Relaxed structures from a DFT study of the etch step CH2F2(g) → CH2F (on 1 Hf and 1 O) + F (on 2 Hf) (CH2F2 breaking its C-F bond) on bare monoclinic HfO2(001)

They can include metastable forms and reference structures, such as a clean host or a free molecule. Learned potentials proposed many of the starting structures, and made any amorphous part.

A slab (CF2H2Hf32O64), relaxed in r2SCAN+rVV10 with the first 24 atoms held:
101
Lattice="10.179 0 0 0 10.3684 0 0 0 25" pbc="T T F"
O 4.043 3.686 6
O 9.132 3.686 6
O 4.043 8.87 6
O 9.132 8.87 6
O 1.29 1.035 6.263
O 6.38 1.035 6.263
O 1.29 6.219 6.263
O 6.38 6.219 6.263
Hf 2.806 4.949 6.895
Hf 7.896 4.949 6.895
Hf 2.806 10.133 6.895
Hf 7.896 10.133 6.895
Hf 0.106 2.399 7.099
Hf 5.196 2.399 7.099
Hf 0.106 7.583 7.099
Hf 5.196 7.583 7.099
O 1.55 3.67 7.667
O 6.64 3.67 7.667
O 1.55 8.854 7.667
O 6.64 8.854 7.667
O 3.633 1.3 7.998
O 8.723 1.3 7.998
O 3.633 6.484 7.998
O 8.723 6.484 7.998
O 3.924 3.967 8.595
O 9.016 3.966 8.591
O 3.924 9.149 8.595
O 9.014 9.151 8.594
O 0.875 1.599 8.983
O 5.964 1.6 8.986
O 0.876 6.782 8.985
O 5.962 6.786 8.987
Hf 2.461 2.816 9.472
Hf 7.554 2.815 9.47
Hf 2.462 8.001 9.474
Hf 7.552 8 9.471
Hf 4.746 0.236 9.817
Hf 9.833 0.241 9.818
Hf 4.743 5.424 9.818
Hf 9.835 5.421 9.817
O 1.225 4.172 10.298
O 6.322 4.183 10.284
O 1.227 9.363 10.292
O 6.319 9.36 10.294
O 3.198 1.32 10.722
O 8.287 1.323 10.724
O 3.194 6.504 10.73
O 8.288 6.507 10.725
O 3.586 3.863 11.21
O 8.682 3.866 11.203
O 3.584 9.042 11.211
O 8.674 9.049 11.21
O 0.47 1.02 11.644
O 5.551 1.002 11.649
O 0.466 6.197 11.648
O 5.55 6.189 11.653
Hf 7.132 4.947 12.111
Hf 2.045 4.954 12.12
Hf 2.044 10.139 12.115
Hf 7.13 10.133 12.12
Hf 4.322 2.373 12.463
Hf 9.422 2.385 12.468
Hf 4.317 7.551 12.478
Hf 9.407 7.559 12.463
O 5.927 3.567 12.924
O 0.807 8.787 12.947
O 0.828 3.603 12.973
O 5.904 8.774 12.953
O 2.854 1.23 13.34
O 7.954 1.228 13.339
O 7.936 6.411 13.342
O 2.85 6.401 13.358
O 3.168 3.888 13.936
O 8.254 3.889 13.909
O 3.147 9.077 13.919
O 8.235 9.077 13.932
O 0.15 1.543 14.282
O 5.22 1.534 14.282
O 0.132 6.713 14.276
O 5.211 6.717 14.296
Hf 6.696 2.786 14.813
Hf 1.575 7.996 14.825
Hf 6.664 7.982 14.838
Hf 1.597 2.81 14.858
Hf 3.968 0.236 15.033
Hf 9.07 0.247 15.031
Hf 9.039 5.435 15.028
Hf 3.962 5.414 15.075
O 5.57 4.19 15.625
O 0.358 4.158 15.696
O 0.392 9.346 15.681
O 5.483 9.345 15.678
O 2.694 1.444 15.937
O 7.842 1.502 15.939
O 7.826 6.704 15.943
O 2.733 6.753 15.941
F 2.983 4.125 16.781
H 1.71 5.474 17.584
C 2.235 4.588 17.924
H 1.631 3.735 18.221
F 3.15 4.884 18.848

A slab (CF2H2Hf32O64), relaxed in r2SCAN+rVV10 with the first 24 atoms held:
101
Lattice="10.179 0 0 0 10.3684 0 0 0 25" pbc="T T F"
O 4.043 3.686 6
O 9.132 3.686 6
O 4.043 8.87 6
O 9.132 8.87 6
O 1.29 1.035 6.263
O 6.38 1.035 6.263
O 1.29 6.219 6.263
O 6.38 6.219 6.263
Hf 2.806 4.949 6.895
Hf 7.896 4.949 6.895
Hf 2.806 10.133 6.895
Hf 7.896 10.133 6.895
Hf 0.106 2.399 7.099
Hf 5.196 2.399 7.099
Hf 0.106 7.583 7.099
Hf 5.196 7.583 7.099
O 1.55 3.67 7.667
O 6.64 3.67 7.667
O 1.55 8.854 7.667
O 6.64 8.854 7.667
O 3.633 1.3 7.998
O 8.723 1.3 7.998
O 3.633 6.484 7.998
O 8.723 6.484 7.998
O 3.925 3.965 8.594
O 9.014 3.967 8.595
O 9.016 9.15 8.592
O 3.924 9.151 8.595
O 0.876 1.598 8.985
O 5.963 1.601 8.986
O 0.875 6.782 8.983
O 5.964 6.784 8.986
Hf 2.462 2.816 9.474
Hf 7.551 2.816 9.471
Hf 2.462 7.999 9.471
Hf 7.553 7.999 9.47
Hf 4.745 0.239 9.818
Hf 9.835 0.237 9.817
Hf 4.746 5.421 9.817
Hf 9.833 5.424 9.817
O 1.227 4.177 10.292
O 6.318 4.176 10.295
O 1.226 9.356 10.296
O 6.323 9.367 10.286
O 3.194 1.318 10.729
O 8.288 1.322 10.724
O 3.198 6.504 10.723
O 8.287 6.507 10.724
O 3.584 3.856 11.21
O 8.673 3.864 11.211
O 3.587 9.046 11.209
O 8.682 9.05 11.205
O 0.466 1.011 11.649
O 5.552 1.009 11.65
O 0.47 6.202 11.643
O 5.552 6.189 11.648
Hf 7.129 4.949 12.121
Hf 2.044 4.953 12.114
Hf 2.046 10.135 12.119
Hf 7.133 10.135 12.113
Hf 4.316 2.365 12.477
Hf 9.409 2.375 12.463
Hf 4.321 7.558 12.464
Hf 9.424 7.567 12.466
O 0.805 3.607 12.949
O 5.922 8.76 12.929
O 5.901 3.59 12.954
O 0.834 8.777 12.966
O 7.935 1.234 13.343
O 2.856 6.412 13.343
O 7.953 6.417 13.339
O 2.852 1.213 13.355
O 3.145 3.889 13.914
O 8.233 3.897 13.934
O 3.164 9.074 13.938
O 8.253 9.082 13.909
O 0.132 1.533 14.276
O 5.218 1.519 14.294
O 0.151 6.723 14.283
O 5.229 6.713 14.277
Hf 1.57 2.816 14.833
Hf 6.67 2.788 14.835
Hf 6.7 7.973 14.805
Hf 1.596 7.995 14.857
Hf 9.049 0.251 15.036
Hf 3.979 5.409 15.021
Hf 9.066 5.434 15.034
Hf 3.946 0.242 15.08
O 0.388 4.174 15.685
O 5.489 4.158 15.676
O 0.359 9.334 15.668
O 5.554 9.348 15.653
O 7.824 1.517 15.944
O 2.747 1.593 15.927
O 2.735 6.64 15.949
O 7.831 6.691 15.94
F 2.986 9.313 16.81
H 4.54 8.197 17.458
C 3.626 8.6 17.882
H 2.887 7.882 18.224
F 3.893 9.52 18.811

A slab (CF2H2Hf32O64), relaxed in r2SCAN+rVV10 with the first 24 atoms held:
101
Lattice="10.179 0 0 0 10.3684 0 0 0 25" pbc="T T F"
O 4.043 3.686 6
O 9.132 3.686 6
O 4.043 8.87 6
O 9.132 8.87 6
O 1.29 1.035 6.263
O 6.38 1.035 6.263
O 1.29 6.219 6.263
O 6.38 6.219 6.263
Hf 2.806 4.949 6.895
Hf 7.896 4.949 6.895
Hf 2.806 10.133 6.895
Hf 7.896 10.133 6.895
Hf 0.106 2.399 7.099
Hf 5.196 2.399 7.099
Hf 0.106 7.583 7.099
Hf 5.196 7.583 7.099
O 1.55 3.67 7.667
O 6.64 3.67 7.667
O 1.55 8.854 7.667
O 6.64 8.854 7.667
O 3.633 1.3 7.998
O 8.723 1.3 7.998
O 3.633 6.484 7.998
O 8.723 6.484 7.998
O 3.923 3.967 8.596
O 9.016 3.966 8.592
O 3.925 9.149 8.594
O 9.014 9.151 8.594
O 0.875 1.598 8.983
O 5.964 1.599 8.985
O 0.876 6.781 8.985
O 5.963 6.785 8.986
Hf 2.461 2.815 9.472
Hf 7.553 2.814 9.47
Hf 2.462 8 9.474
Hf 7.552 8 9.471
Hf 4.747 0.236 9.816
Hf 9.833 0.241 9.818
Hf 4.743 5.424 9.818
Hf 9.835 5.421 9.817
O 1.224 4.17 10.3
O 6.321 4.182 10.286
O 1.226 9.362 10.292
O 6.319 9.36 10.294
O 3.199 1.32 10.721
O 8.287 1.322 10.724
O 3.195 6.504 10.729
O 8.289 6.507 10.724
O 3.585 3.863 11.211
O 8.682 3.865 11.206
O 3.585 9.042 11.21
O 8.675 9.049 11.21
O 0.471 1.02 11.645
O 5.554 1.005 11.647
O 0.466 6.196 11.648
O 5.552 6.192 11.651
Hf 2.043 4.95 12.122
Hf 7.131 4.947 12.111
Hf 2.044 10.138 12.114
Hf 7.131 10.134 12.12
Hf 4.322 2.372 12.463
Hf 9.425 2.385 12.47
Hf 4.317 7.551 12.476
Hf 9.409 7.559 12.463
O 5.922 3.573 12.93
O 0.808 8.787 12.948
O 0.828 3.602 12.978
O 5.903 8.776 12.953
O 2.859 1.224 13.337
O 7.958 1.228 13.339
O 7.937 6.412 13.341
O 2.852 6.397 13.357
O 3.165 3.883 13.942
O 8.251 3.89 13.912
O 3.147 9.072 13.919
O 8.235 9.079 13.933
O 0.151 1.544 14.287
O 5.225 1.533 14.28
O 0.132 6.715 14.276
O 5.214 6.714 14.291
Hf 6.692 2.791 14.816
Hf 1.575 7.997 14.827
Hf 6.665 7.981 14.835
Hf 1.596 2.81 14.872
Hf 3.972 0.234 15.029
Hf 9.068 0.25 15.034
Hf 9.037 5.438 15.027
Hf 3.959 5.415 15.069
O 5.565 4.195 15.633
O 0.358 4.17 15.692
O 0.39 9.344 15.682
O 5.486 9.34 15.681
O 2.704 1.443 15.932
O 7.834 1.503 15.938
O 7.824 6.704 15.945
O 2.738 6.755 15.945
F 2.988 4.142 16.806
H 1.454 5.257 17.507
C 2.262 4.675 17.932
H 3.004 5.222 18.511
F 1.814 3.614 18.599
